Relaxed structures: InAs0.9375P0.0625/In0.1875Al0.8125As on InP(001)

Each layer is strained to the substrate's lattice, and an alloy is one quasirandom cell.

A superlattice of the two layers (Al20As47In28P), relaxed in r2SCAN:
96
Lattice="8.3226 0 0 0 8.3226 0 0 0 35.6102" pbc="T T T"
In 0 0.002 0.73
In 0 4.16 0.736
In 4.161 8.321 0.725
In 4.161 4.163 0.767
As 2.08 0.002 2.308
As 6.242 0.002 2.308
As 2.071 4.159 2.325
As 6.252 4.159 2.325
In 2.073 2.077 3.9
In 6.25 2.077 3.9
In 2.076 6.246 3.892
In 6.247 6.246 3.892
As 0 2.079 5.494
As 4.161 2.08 5.469
As 0 6.244 5.474
As 4.161 6.243 5.464
In 4.161 4.163 7.046
In 4.161 8.321 7.045
In 0 4.172 7.064
In 0 8.312 7.065
As 2.089 4.174 8.636
As 6.234 4.174 8.636
As 2.088 8.31 8.632
As 6.234 8.31 8.632
In 2.081 2.078 10.191
In 6.242 2.078 10.191
In 2.121 6.245 10.234
In 6.201 6.245 10.234
As 0 2.077 11.771
As 4.161 2.07 11.764
As 0 6.247 11.769
P 4.161 6.253 11.762
In 0 4.163 13.341
In 4.161 4.204 13.272
In 4.161 8.28 13.312
In 0 8.322 13.356
As 2.108 4.169 14.878
As 6.215 4.169 14.878
As 2.092 8.314 14.919
As 6.23 8.314 14.919
In 2.11 2.099 16.468
In 6.213 2.099 16.468
In 2.099 6.223 16.484
In 6.224 6.223 16.484
As 0 2.185 18.015
As 0 6.137 18.037
As 4.161 2.08 18.101
As 4.161 6.242 18.104
Al 4.161 0 19.445
Al 4.161 4.16 19.444
In 0 0.005 19.477
Al 0 4.156 19.475
As 2.103 4.159 20.836
As 6.219 4.159 20.836
As 2.2 0.001 20.919
As 6.122 0.001 20.919
Al 2.134 2.096 22.233
Al 6.189 2.096 22.233
Al 2.133 6.226 22.23
Al 6.19 6.226 22.23
As 0 2.08 23.473
As 0 6.242 23.472
As 4.161 2.091 23.682
As 4.161 6.231 23.679
In 0 -0.001 25.053
In 0 4.161 25.052
Al 4.161 4.162 25.055
Al 4.161 8.322 25.063
As 2.179 0 26.538
As 6.144 0 26.538
As 2.191 4.162 26.516
As 6.132 4.162 26.516
Al 2.13 2.094 27.875
Al 6.193 2.094 27.875
Al 2.129 6.228 27.875
Al 6.193 6.228 27.875
As 0 2.176 29.146
As 0 6.147 29.148
As 4.161 2.08 29.306
As 4.161 6.243 29.306
In 0 0.001 30.627
Al 0 4.161 30.614
Al 4.161 0 30.671
Al 4.161 4.162 30.666
As 2.07 4.162 32.015
As 6.252 4.162 32.015
As 2.169 0 32.11
As 6.153 0 32.11
Al 2.089 2.101 33.418
Al 6.234 2.101 33.418
Al 2.086 6.222 33.417
Al 6.237 6.222 33.417
As 0 2.084 34.742
As 0 6.24 34.745
As 4.161 2.104 34.767
As 4.161 6.219 34.765
